Relaxed crystal structures

Zn4SeS3 (Pmn21), relaxed in r2SCAN+rVV10:
{"group": "Pmn2_1", "cell": {"a": 7.675, "b": 6.645, "c": 6.303}, "sites": [["Zn", "2a", 0, 0.163, 0], ["Zn", "2a", 0, 0.8204, 0.4822], ["Zn", "4b", 0.2427, 0.6617, 0.9817], ["Se", "2a", 0, 0.165, 0.613], ["S", "2a", 0, 0.8291, 0.1127], ["S", "4b", 0.2492, 0.3343, 0.1122]]}
